Relaxed structures from a DFT study of these cases:
- a bilayer of α-In2Se3-type Ga2Se3 (fourfold side down) on α-In2Se3-type Ga2Se3 (fourfold side up) in AcBbA BcCaB stacking; sites lettered from the bottom, anions in capitals
- a bilayer of α-In2Se3-type Ga2Se3 (fourfold side down) on α-In2Se3-type Ga2Se3 (fourfold side up) midway between AcBbA BcCaB and AcBbA CaAbC stacking; sites lettered from the bottom, anions in capitals
- a bilayer of α-In2Se3-type Ga2Se3 (fourfold side down) on α-In2Se3-type Ga2Se3 (fourfold side up) in AcBbA AbBcA stacking; sites lettered from the bottom, anions in capitals
- a bilayer of α-In2Se3-type Ga2Se3 (fourfold side down) on α-In2Se3-type Ga2Se3 (fourfold side up) sliding from AcBbA BcCaB to AcBbA CaAbC stacking; sites lettered from the bottom, anions in capitals
- a bilayer of α-In2Se3-type Ga2Se3 (fourfold side down) on α-In2Se3-type Ga2Se3 (fourfold side up) with its upper layer shifted 1/6 of the cell's long diagonal from AcBbA AbBcA stacking; sites lettered from the bottom, anions in capitals
- a bilayer of α-In2Se3-type Ga2Se3 (fourfold side down) on α-In2Se3-type Ga2Se3 (fourfold side up) with its upper layer shifted 5/12 of the cell's long diagonal from AcBbA AbBcA stacking; sites lettered from the bottom, anions in capitals

They can include metastable forms, forms that only their symmetry keeps from distorting, and reference structures, such as a clean host or a free molecule. Many lattices were held, and may come from another functional.

A free-standing sheet (4 Ga and 6 Se atoms), relaxed in r2SCAN+rVV10:
10
Lattice="3.2704 -1.8882 0 3.2704 1.8882 0 0 0 30" pbc="T T F"
Se 0 0 6.721
Ga 4.361 0 7.954
Se 2.18 0 9.555
Ga 2.18 0 11.878
Se 0 0 13.011
Se 0 0 16.989
Ga 2.18 0 18.122
Se 2.18 0 20.445
Ga 4.361 0 22.046
Se 0 0 23.279

A free-standing sheet (4 Ga and 6 Se atoms), relaxed in r2SCAN+rVV10 with the layers' lateral shift held:
10
Lattice="3.2704 -1.8882 0 3.2704 1.8882 0 0 0 30" pbc="T T F"
Se 0.104 0 6.924
Ga 4.474 0 8.157
Se 2.204 0 9.763
Ga 2.062 0 12.082
Se 6.418 0 13.214
Se 1.224 0 16.785
Ga 3.399 0 17.918
Se 3.254 0 20.236
Ga 5.326 0 21.845
Se 0.969 0 23.077

A free-standing sheet (4 Ga and 6 Se atoms), relaxed in r2SCAN+rVV10:
10
Lattice="3.2704 -1.8882 0 3.2704 1.8882 0 0 0 30" pbc="T T F"
Se 0 0 7.063
Ga 4.361 0 8.296
Se 2.18 0 9.897
Ga 2.18 0 12.22
Se 0 0 13.352
Se 2.18 0 16.649
Ga 4.361 0 17.78
Se 4.361 0 20.103
Ga 0 0 21.704
Se 2.18 0 22.937

A free-standing sheet (4 Ga and 6 Se atoms), relaxed in r2SCAN+rVV10 with the layers' lateral shift held:
10
Lattice="3.2704 -1.8882 0 3.2704 1.8882 0 0 0 30" pbc="T T F"
Se 6.505 0 7.03
Ga 4.322 0 8.263
Se 2.173 0 9.864
Ga 2.221 0 12.187
Se 0.041 0 13.319
Se 2.712 0 16.681
Ga 4.896 0 17.813
Se 4.907 0 20.136
Ga 0.556 0 21.737
Se 2.736 0 22.97

A free-standing sheet (4 Ga and 6 Se atoms), relaxed in r2SCAN+rVV10 with the layers' lateral shift held:
10
Lattice="3.2704 -1.8882 0 3.2704 1.8882 0 0 0 30" pbc="T T F"
Se 6.539 0 6.998
Ga 4.358 0 8.231
Se 2.178 0 9.832
Ga 2.185 0 12.156
Se 0.002 0 13.288
Se 3.272 0 16.712
Ga 5.455 0 17.844
Se 5.448 0 20.168
Ga 1.088 0 21.769
Se 3.268 0 23.002

A free-standing sheet (2 Ga and 3 Se atoms), relaxed in r2SCAN+rVV10:
5
Lattice="3.2475 -1.8882 0 3.2475 1.8882 0 0 0 21" pbc="T T F"
Se 0.03 0 7.349
Ga 2.2 0 8.487
Se 2.159 0 10.81
Ga 4.298 0 12.413
Se 6.468 0 13.651

A free-standing sheet (2 Ga and 3 Se atoms), relaxed in r2SCAN+rVV10:
5
Lattice="3.2933 -1.8882 0 3.2933 1.8882 0 0 0 21" pbc="T T F"
Se 6.585 0 7.362
Ga 2.189 0 8.488
Se 2.197 0 10.812
Ga 4.396 0 12.41
Se 0.002 0 13.639

A free-standing sheet (4 Ga and 6 Se atoms), relaxed in rev-vdW-DF2:
10
Lattice="3.2977 -1.9039 0 3.2977 1.9039 0 0 0 30" pbc="T T F"
Se 0 0 6.687
Ga 4.397 0 7.941
Se 2.198 0 9.542
Ga 2.198 0 11.896
Se 0 0 13.053
Se 0 0 16.947
Ga 2.198 0 18.104
Se 2.198 0 20.458
Ga 4.397 0 22.059
Se 0 0 23.313

A free-standing sheet (4 Ga and 6 Se atoms), relaxed in rev-vdW-DF2 with the layers' lateral shift held:
10
Lattice="3.2977 -1.9039 0 3.2977 1.9039 0 0 0 30" pbc="T T F"
Se 0.135 0 6.895
Ga 4.546 0 8.149
Se 2.235 0 9.76
Ga 2.04 0 12.105
Se 6.433 0 13.261
Se 1.243 0 16.738
Ga 3.435 0 17.894
Se 3.276 0 20.242
Ga 5.365 0 21.852
Se 0.971 0 23.105

A free-standing sheet (4 Ga and 6 Se atoms), relaxed in rev-vdW-DF2:
10
Lattice="3.2977 -1.9039 0 3.2977 1.9039 0 0 0 30" pbc="T T F"
Se 0 0 7.03
Ga 4.397 0 8.284
Se 2.198 0 9.885
Ga 2.198 0 12.238
Se 0 0 13.395
Se 2.198 0 16.606
Ga 4.397 0 17.761
Se 4.397 0 20.115
Ga 0 0 21.716
Se 2.198 0 22.97

A free-standing sheet (4 Ga and 6 Se atoms), relaxed in rev-vdW-DF2 with the layers' lateral shift held:
10
Lattice="3.2977 -1.9039 0 3.2977 1.9039 0 0 0 30" pbc="T T F"
Se 6.545 0 7.001
Ga 4.344 0 8.255
Se 2.187 0 9.857
Ga 2.255 0 12.21
Se 0.058 0 13.366
Se 2.697 0 16.634
Ga 4.899 0 17.79
Se 4.956 0 20.143
Ga 0.596 0 21.745
Se 2.791 0 22.999

A free-standing sheet (4 Ga and 6 Se atoms), relaxed in rev-vdW-DF2 with the layers' lateral shift held:
10
Lattice="3.2977 -1.9039 0 3.2977 1.9039 0 0 0 30" pbc="T T F"
Se 6.592 0 6.966
Ga 4.393 0 8.22
Se 2.195 0 9.821
Ga 2.206 0 12.175
Se 0.004 0 13.331
Se 3.302 0 16.669
Ga 5.504 0 17.825
Se 5.492 0 20.179
Ga 1.095 0 21.78
Se 3.294 0 23.034

A free-standing sheet (2 Ga and 3 Se atoms), relaxed in rev-vdW-DF2:
5
Lattice="3.2746 -1.9039 0 3.2746 1.9039 0 0 0 21" pbc="T T F"
Se 0.025 0 7.313
Ga 2.213 0 8.473
Se 2.176 0 10.825
Ga 4.34 0 12.429
Se 6.528 0 13.687

A free-standing sheet (2 Ga and 3 Se atoms), relaxed in rev-vdW-DF2:
5
Lattice="3.3208 -1.9039 0 3.3208 1.9039 0 0 0 21" pbc="T T F"
Se 6.614 0 7.325
Ga 2.181 0 8.473
Se 2.221 0 10.827
Ga 4.457 0 12.426
Se 0.024 0 13.676

A free-standing sheet (4 Ga and 6 Se atoms), relaxed in optB86b-vdW:
10
Lattice="3.2911 -1.9001 0 3.2911 1.9001 0 0 0 30" pbc="T T F"
Se 0 0 6.696
Ga 4.388 0 7.951
Se 2.194 0 9.551
Ga 2.194 0 11.902
Se 0 0 13.06
Se 0 0 16.94
Ga 2.194 0 18.098
Se 2.194 0 20.449
Ga 4.388 0 22.049
Se 0 0 23.304

A free-standing sheet (4 Ga and 6 Se atoms), relaxed in optB86b-vdW with the layers' lateral shift held:
10
Lattice="3.2911 -1.9001 0 3.2911 1.9001 0 0 0 30" pbc="T T F"
Se 0.138 0 6.903
Ga 4.541 0 8.157
Se 2.236 0 9.766
Ga 2.03 0 12.108
Se 6.414 0 13.266
Se 1.243 0 16.733
Ga 3.43 0 17.89
Se 3.266 0 20.235
Ga 5.353 0 21.844
Se 0.969 0 23.098

A free-standing sheet (4 Ga and 6 Se atoms), relaxed in optB86b-vdW:
10
Lattice="3.2911 -1.9001 0 3.2911 1.9001 0 0 0 30" pbc="T T F"
Se 0 0 7.034
Ga 4.388 0 8.289
Se 2.194 0 9.888
Ga 2.194 0 12.239
Se 0 0 13.397
Se 2.194 0 16.604
Ga 4.388 0 17.761
Se 4.388 0 20.112
Ga 0 0 21.711
Se 2.194 0 22.966

A free-standing sheet (4 Ga and 6 Se atoms), relaxed in optB86b-vdW with the layers' lateral shift held:
10
Lattice="3.2911 -1.9001 0 3.2911 1.9001 0 0 0 30" pbc="T T F"
Se 6.533 0 7.004
Ga 4.336 0 8.259
Se 2.182 0 9.859
Ga 2.25 0 12.209
Se 0.057 0 13.367
Se 2.692 0 16.633
Ga 4.889 0 17.79
Se 4.946 0 20.141
Ga 0.594 0 21.741
Se 2.785 0 22.996

A free-standing sheet (4 Ga and 6 Se atoms), relaxed in optB86b-vdW with the layers' lateral shift held:
10
Lattice="3.2911 -1.9001 0 3.2911 1.9001 0 0 0 30" pbc="T T F"
Se 6.578 0 6.971
Ga 4.384 0 8.226
Se 2.19 0 9.826
Ga 2.202 0 12.177
Se 0.004 0 13.334
Se 3.295 0 16.666
Ga 5.493 0 17.823
Se 5.481 0 20.174
Ga 1.093 0 21.774
Se 3.287 0 23.029

A free-standing sheet (2 Ga and 3 Se atoms), relaxed in optB86b-vdW:
5
Lattice="3.2681 -1.9001 0 3.2681 1.9001 0 0 0 21" pbc="T T F"
Se 0.024 0 7.314
Ga 2.207 0 8.475
Se 2.171 0 10.825
Ga 4.332 0 12.427
Se 6.517 0 13.686

A free-standing sheet (2 Ga and 3 Se atoms), relaxed in optB86b-vdW:
5
Lattice="3.3141 -1.9001 0 3.3141 1.9001 0 0 0 21" pbc="T T F"
Se 6.601 0 7.326
Ga 2.178 0 8.476
Se 2.217 0 10.827
Ga 4.447 0 12.424
Se 0.023 0 13.675

A free-standing sheet (4 Ga and 6 Se atoms), relaxed in LDA:
10
Lattice="3.2352 -1.8678 0 3.2352 1.8678 0 0 0 30" pbc="T T F"
Se 0 0 6.814
Ga 4.314 0 8.05
Se 2.157 0 9.616
Ga 2.157 0 11.934
Se 0 0 13.073
Se 0 0 16.927
Ga 2.157 0 18.066
Se 2.157 0 20.384
Ga 4.314 0 21.95
Se 0 0 23.186

A free-standing sheet (4 Ga and 6 Se atoms), relaxed in LDA with the layers' lateral shift held:
10
Lattice="3.2352 -1.8678 0 3.2352 1.8678 0 0 0 30" pbc="T T F"
Se 0.08 0 7.005
Ga 4.4 0 8.24
Se 2.181 0 9.81
Ga 2.063 0 12.125
Se 6.373 0 13.264
Se 1.162 0 16.735
Ga 3.314 0 17.875
Se 3.219 0 20.191
Ga 5.318 0 21.76
Se 1.007 0 22.996

A free-standing sheet (4 Ga and 6 Se atoms), relaxed in LDA:
10
Lattice="3.2352 -1.8678 0 3.2352 1.8678 0 0 0 30" pbc="T T F"
Se 0 0 7.192
Ga 4.314 0 8.428
Se 2.157 0 9.994
Ga 2.157 0 12.312
Se 0 0 13.452
Se 2.157 0 16.549
Ga 4.314 0 17.688
Se 4.314 0 20.006
Ga 0 0 21.572
Se 2.157 0 22.808

A free-standing sheet (4 Ga and 6 Se atoms), relaxed in LDA with the layers' lateral shift held:
10
Lattice="3.2352 -1.8678 0 3.2352 1.8678 0 0 0 30" pbc="T T F"
Se 6.431 0 7.155
Ga 4.272 0 8.391
Se 2.145 0 9.958
Ga 2.203 0 12.275
Se 0.046 0 13.415
Se 2.66 0 16.585
Ga 4.82 0 17.725
Se 4.86 0 20.042
Ga 0.571 0 21.609
Se 2.726 0 22.845

A free-standing sheet (4 Ga and 6 Se atoms), relaxed in LDA with the layers' lateral shift held:
10
Lattice="3.2352 -1.8678 0 3.2352 1.8678 0 0 0 30" pbc="T T F"
Se 6.467 0 7.122
Ga 4.311 0 8.358
Se 2.154 0 9.924
Ga 2.162 0 12.242
Se 0.003 0 13.382
Se 3.238 0 16.618
Ga 5.398 0 17.758
Se 5.389 0 20.076
Ga 1.075 0 21.642
Se 3.232 0 22.878

A free-standing sheet (2 Ga and 3 Se atoms), relaxed in LDA:
5
Lattice="3.2125 -1.8678 0 3.2125 1.8678 0 0 0 21" pbc="T T F"
Se 0.011 0 7.365
Ga 2.158 0 8.508
Se 2.135 0 10.824
Ga 4.27 0 12.394
Se 6.417 0 13.634

A free-standing sheet (2 Ga and 3 Se atoms), relaxed in LDA:
5
Lattice="3.2578 -1.8678 0 3.2578 1.8678 0 0 0 21" pbc="T T F"
Se 6.499 0 7.378
Ga 2.15 0 8.509
Se 2.178 0 10.826
Ga 4.363 0 12.39
Se 0.014 0 13.622

A free-standing sheet (4 Ga and 6 Se atoms), relaxed in r2SCAN+rVV10 with the layers' lateral shift held:
10
Lattice="3.2704 -1.8882 0 3.2704 1.8882 0 0 0 30" pbc="T T F"
Se 3.278 1.809 6.964
Ga 4.367 -0.085 8.197
Se 2.178 -0.013 9.801
Ga 2.175 0.088 12.122
Se 3.264 -1.798 13.254
Se 3.264 0.382 16.746
Ga 5.445 0.384 17.878
Se 5.448 0.485 20.199
Ga 1.097 0.557 21.803
Se 3.278 0.551 23.036
